Relaxed crystal structures

FeCl2 (Cmc21), relaxed in r2SCAN+U+rVV10:
{"group": "Cmc2_1", "cell": {"a": 3.644, "b": 6.13, "c": 11.619}, "sites": [["Fe", "4a", 0, 0.1701, 0], ["Cl", "4a", 0, 0.1598, 0.3814], ["Cl", "4a", 0, 0.5, 0.1186]]}

FeCl2 (I-42d), relaxed in r2SCAN+U:
{"group": "I-42d", "cell": {"a": 5.398, "c": 11.114}, "sites": [["Fe", "4a", 0, 0, 0], ["Cl", "8d", 0.2386, 0.25, 0.125]]}

Na2FeCl4 (I41/amd), relaxed in r2SCAN+U:
{"group": "I4_1/amd", "origin": 2, "cell": {"a": 7.717, "c": 22.023}, "sites": [["Fe", "8e", 0, 0.25, 1.0022], ["Na", "16g", 0.2597, 0.5097, 0.875], ["Cl", "16f", 0.2112, 0, 0], ["Cl", "8e", 0, 0.25, 0.1143], ["Cl", "4a", 0, 0.75, 0.125], ["Cl", "4b", 0, 0.25, 0.375]]}
